Relaxed surfaces of Hf2Sn (Pnma)

Miller indices refer to the conventional cell with roughly a = 5.9 Å, b = 4.8 Å, c = 9.2 Å. A slab's termination, or an adsorbate's site, needn't be the most stable one. Unless it was free, the lattice is the bulk crystal's, which may come from another functional.

A (210) slab (40 Hf and 20 Sn atoms), relaxed in r2SCAN:
60
Lattice="9.1372 0 0 0 11.2474 0 0 0 25.4541" pbc="T T F"
Sn 3.523 5.56 7.143
Sn 1.046 11.184 7.143
Sn 5.67 2.103 7.638
Sn 8.035 7.727 7.638
Hf 2.625 2.697 7.676
Hf 0.582 5.262 7.681
Hf 1.944 8.321 7.676
Hf 3.986 10.886 7.681
Hf 8.691 2.364 7.876
Hf 6.518 4.971 7.875
Hf 5.015 7.988 7.876
Hf 7.188 10.594 7.875
Hf 1.946 0.738 10.043
Hf 4.193 3.62 10.039
Hf 2.622 6.362 10.043
Hf 0.375 9.244 10.039
Sn 1.141 3.647 10.086
Sn 3.428 9.271 10.086
Hf 5.023 0.639 10.304
Hf 7.186 3.474 10.325
Hf 8.683 6.263 10.304
Hf 6.52 9.098 10.325
Sn 8.043 0.61 10.392
Sn 5.663 6.234 10.392
Sn 3.44 2.048 12.475
Sn 1.128 7.672 12.475
Hf 0.429 1.97 12.629
Hf 4.14 7.594 12.629
Hf 1.915 4.804 12.676
Hf 2.654 10.427 12.676
Hf 6.483 1.809 12.778
Hf 4.997 4.642 12.825
Hf 7.223 7.433 12.778
Hf 8.709 10.266 12.825
Sn 8.009 4.565 12.979
Sn 5.697 10.188 12.979
Sn 1.094 0.379 15.062
Hf 2.617 3.139 15.129
Sn 3.474 6.002 15.062
Hf 1.951 8.762 15.129
Hf 4.114 0.35 15.15
Hf 0.454 5.974 15.15
Hf 7.191 0.251 15.411
Sn 5.709 2.966 15.368
Hf 8.762 2.992 15.415
Hf 6.515 5.874 15.411
Hf 4.944 8.616 15.415
Sn 7.997 8.589 15.368
Hf 1.95 1.642 17.579
Hf 4.122 4.249 17.578
Hf 2.619 7.266 17.579
Hf 0.446 9.872 17.578
Hf 5.151 1.351 17.773
Hf 7.193 3.915 17.778
Sn 1.102 4.509 17.816
Hf 8.555 6.974 17.773
Hf 6.512 9.539 17.778
Sn 3.467 10.133 17.816
Sn 8.091 1.053 18.311
Sn 5.614 6.676 18.311

A (013) slab (32 Hf and 16 Sn atoms), relaxed in r2SCAN:
48
Lattice="5.8951 0 0 0 17.0273 0 0 0 23.5016" pbc="T T F"
Sn 1.87 1.917 7.429
Sn 1.077 10.431 7.429
Hf 0.959 4.82 7.752
Hf 2.431 7.653 7.839
Hf 1.988 13.334 7.752
Hf 0.517 16.167 7.839
Sn 3.96 5.178 7.869
Sn 4.883 13.692 7.869
Hf 4.912 2.336 8.241
Hf 3.93 10.849 8.241
Hf 5.402 8.039 8.269
Hf 3.441 16.553 8.269
Hf 2.371 3.642 10.128
Hf 0.577 12.155 10.128
Hf 0.932 0.794 10.179
Sn 0.992 6.422 10.241
Hf 2.016 9.308 10.179
Sn 1.955 14.936 10.241
Hf 5.291 4 10.737
Hf 3.825 6.833 10.671
Hf 3.551 12.514 10.737
Hf 5.017 15.347 10.671
Sn 3.97 1.176 10.815
Sn 4.873 9.69 10.815
Sn 1.022 2.435 12.687
Sn 1.925 10.948 12.687
Hf 2.07 5.291 12.831
Hf 0.604 8.124 12.765
Hf 0.878 13.804 12.831
Hf 2.344 16.638 12.765
Hf 3.879 2.817 13.322
Sn 4.903 5.702 13.261
Hf 4.963 11.33 13.322
Sn 3.94 14.216 13.261
Hf 3.525 8.482 13.374
Hf 5.318 16.996 13.374
Hf 0.493 4.085 15.233
Hf 2.454 12.599 15.233
Hf 1.965 1.275 15.261
Hf 0.983 9.789 15.261
Sn 1.935 6.946 15.632
Sn 1.012 15.46 15.632
Hf 3.464 4.471 15.662
Hf 4.936 7.304 15.75
Hf 5.378 12.984 15.662
Hf 3.907 15.817 15.75
Sn 4.818 1.693 16.073
Sn 4.025 10.207 16.073

A (010) slab (24 Hf and 12 Sn atoms), relaxed in r2SCAN:
36
Lattice="5.8951 0 0 0 9.1372 0 0 0 26.9734" pbc="T T F"
Hf 0.886 4.816 7.462
Sn 3.881 5.802 7.452
Sn 0.933 7.904 7.452
Hf 3.834 8.889 7.462
Hf 0.777 1.766 7.612
Hf 3.724 2.803 7.612
Hf 2.087 0.324 9.894
Sn 4.926 1.204 9.92
Sn 1.978 3.365 9.92
Hf 5.034 4.245 9.894
Hf 2.226 6.369 9.868
Hf 5.173 7.337 9.868
Hf 0.685 1.826 12.303
Hf 3.632 2.743 12.303
Hf 0.873 4.898 12.302
Sn 3.923 5.779 12.272
Sn 0.976 7.927 12.272
Hf 3.821 8.807 12.302
Hf 2.074 0.33 14.671
Sn 4.919 1.21 14.701
Sn 1.972 3.358 14.701
Hf 5.022 4.239 14.671
Hf 2.263 6.394 14.67
Hf 5.211 7.311 14.67
Hf 0.722 1.8 17.105
Hf 3.67 2.769 17.105
Hf 0.861 4.892 17.079
Sn 3.917 5.772 17.054
Sn 0.969 7.933 17.054
Hf 3.808 8.813 17.079
Hf 2.171 6.334 19.362
Hf 5.118 7.372 19.362
Hf 2.061 0.248 19.512
Sn 4.962 1.233 19.522
Sn 2.014 3.335 19.522
Hf 5.009 4.321 19.512

A (101) slab (24 Hf and 12 Sn atoms), relaxed in r2SCAN:
36
Lattice="4.7894 0 0 0 10.8738 0 0 0 29.5278" pbc="T T F"
Sn 1.197 8.949 7.47
Hf 3.592 0.087 8.028
Sn 1.197 1.891 8.56
Hf 3.592 3.75 8.893
Hf 1.197 6.212 8.939
Hf 3.592 8.29 9.17
Hf 1.197 10.081 10.252
Hf 3.592 1.314 10.685
Hf 1.197 3.984 10.8
Sn 3.592 5.863 10.846
Hf 1.197 7.321 11.821
Sn 3.592 9.328 12.028
Sn 1.197 1.497 12.469
Hf 3.592 3.517 12.766
Sn 1.197 4.969 13.786
Hf 3.592 6.848 13.826
Hf 1.197 9.67 13.803
Hf 3.592 0.82 14.213
Hf 1.197 2.376 15.315
Hf 3.592 4.4 15.724
Hf 1.197 7.222 15.702
Sn 3.592 9.1 15.742
Hf 1.197 10.553 16.761
Sn 3.592 1.699 17.059
Sn 1.197 4.742 17.5
Hf 3.592 6.749 17.707
Sn 1.197 8.207 18.682
Hf 3.592 10.085 18.728
Hf 1.197 1.882 18.843
Hf 3.592 3.989 19.275
Hf 1.197 5.78 20.358
Hf 3.592 7.858 20.589
Hf 1.197 10.32 20.635
Sn 3.592 1.305 20.968
Hf 1.197 3.109 21.5
Sn 3.592 5.121 22.058

A (011) slab (24 Hf and 12 Sn atoms), relaxed in r2SCAN:
36
Lattice="5.8951 0 0 0 10.3163 0 0 0 26.7293" pbc="T T F"
Sn 0.911 0.523 7.518
Sn 2.037 5.681 7.518
Hf 3.835 1.326 7.931
Hf 5.007 6.485 7.931
Hf 0.638 3.294 8.802
Hf 2.309 8.452 8.802
Hf 3.633 4.019 9.399
Hf 5.209 9.177 9.399
Hf 2.141 0.864 10.35
Hf 0.807 6.022 10.35
Sn 4.986 1.611 10.735
Sn 3.857 6.769 10.735
Sn 1.902 3.539 11.731
Sn 1.045 8.698 11.731
Hf 4.975 4.304 12.164
Hf 3.867 9.462 12.164
Hf 0.672 1.057 13.202
Hf 2.275 6.215 13.202
Hf 3.62 1.878 13.527
Hf 5.223 7.036 13.527
Hf 0.92 3.789 14.566
Hf 2.028 8.947 14.566
Sn 3.993 4.553 14.998
Sn 4.85 9.712 14.998
Sn 2.038 1.324 15.994
Sn 0.909 6.482 15.994
Hf 5.088 2.071 16.379
Hf 3.755 7.229 16.379
Hf 2.262 4.074 17.33
Hf 0.686 9.232 17.33
Hf 5.257 4.799 17.927
Hf 3.586 9.957 17.927
Hf 0.888 1.608 18.798
Hf 2.06 6.766 18.798
Sn 3.858 2.411 19.211
Sn 4.985 7.57 19.211

A (012) slab (32 Hf and 16 Sn atoms), relaxed in r2SCAN:
48
Lattice="5.8951 0 0 0 13.2378 0 0 0 28.3227" pbc="T T F"
Sn 0.945 1.73 7.511
Hf 3.869 2.274 8.222
Hf 2.381 12.429 8.243
Hf 0.933 9.508 8.732
Sn 3.924 10.014 8.947
Hf 5.324 12.807 8.866
Sn 1.904 6.608 9.031
Hf 0.56 3.907 9.632
Hf 4.918 7.257 9.696
Hf 2.091 1.163 10.386
Hf 3.553 4.47 10.372
Sn 1.064 11.541 10.887
Sn 4.942 1.717 10.957
Hf 2.31 8.77 11.309
Hf 3.882 12.112 11.434
Hf 0.83 5.993 11.89
Hf 5.257 9.341 11.922
Sn 1.91 3.219 12.494
Sn 3.908 6.599 12.518
Hf 0.668 0.381 13.07
Hf 4.978 3.8 13.089
Hf 2.074 10.863 13.603
Hf 3.609 1.01 13.665
Sn 0.991 8.103 14.099
Sn 4.904 11.442 14.224
Hf 2.287 5.297 14.657
Hf 3.821 8.681 14.72
Hf 0.917 2.507 15.234
Hf 5.227 5.926 15.252
Sn 3.985 3.087 15.829
Sn 1.987 12.946 15.804
Hf 5.065 0.314 16.432
Hf 0.638 10.203 16.401
Hf 2.013 7.432 16.889
Hf 3.585 10.774 17.013
Sn 0.953 4.59 17.365
Sn 4.831 8.003 17.435
Hf 3.804 5.144 17.937
Hf 2.342 1.837 17.951
Hf 0.977 12.287 18.627
Hf 5.335 2.4 18.691
Sn 3.991 12.936 19.292
Sn 1.971 9.531 19.376
Hf 0.571 6.738 19.457
Hf 4.962 10.037 19.591
Hf 2.026 4.033 20.101
Hf 3.514 7.116 20.08
Sn 4.95 4.577 20.811

A (103) slab (32 Hf and 16 Sn atoms), relaxed in r2SCAN:
48
Lattice="4.7894 0 0 0 19.9062 0 0 0 24.571" pbc="T T F"
Sn 3.592 2.914 7.447
Hf 3.592 16.258 7.769
Hf 3.592 9.283 7.902
Hf 3.592 6.066 8.007
Sn 3.592 19.129 7.958
Sn 1.197 14.637 8.21
Hf 1.197 1.096 8.301
Hf 1.197 7.62 8.539
Hf 3.592 12.794 8.512
Hf 1.197 4.12 8.723
Sn 1.197 10.813 8.676
Hf 1.197 17.553 9.052
Hf 3.592 1.43 10.178
Sn 3.592 7.824 10.389
Hf 3.592 15.002 10.431
Sn 3.592 4.403 10.609
Hf 3.592 10.997 10.724
Hf 1.197 12.94 10.851
Hf 3.592 17.968 10.961
Sn 1.197 19.754 11.133
Hf 1.197 6.052 11.155
Hf 1.197 2.768 11.464
Hf 1.197 9.141 11.501
Sn 1.197 16.159 11.754
Sn 3.592 13.179 12.817
Hf 3.592 0.291 13.07
Hf 3.592 6.664 13.107
Hf 3.592 3.38 13.416
Sn 3.592 9.584 13.438
Hf 1.197 11.369 13.61
Hf 3.592 16.398 13.72
Hf 1.197 18.341 13.847
Sn 1.197 5.029 13.962
Hf 1.197 14.335 14.14
Sn 1.197 1.607 14.182
Hf 1.197 8.002 14.393
Hf 3.592 11.785 15.519
Hf 3.592 5.311 15.848
Sn 3.592 18.525 15.895
Hf 3.592 1.812 16.032
Hf 1.197 16.543 16.059
Hf 3.592 8.336 16.27
Sn 3.592 14.701 16.361
Hf 1.197 3.366 16.564
Sn 1.197 10.209 16.613
Hf 1.197 0.149 16.669
Hf 1.197 13.08 16.802
Sn 1.197 6.517 17.124
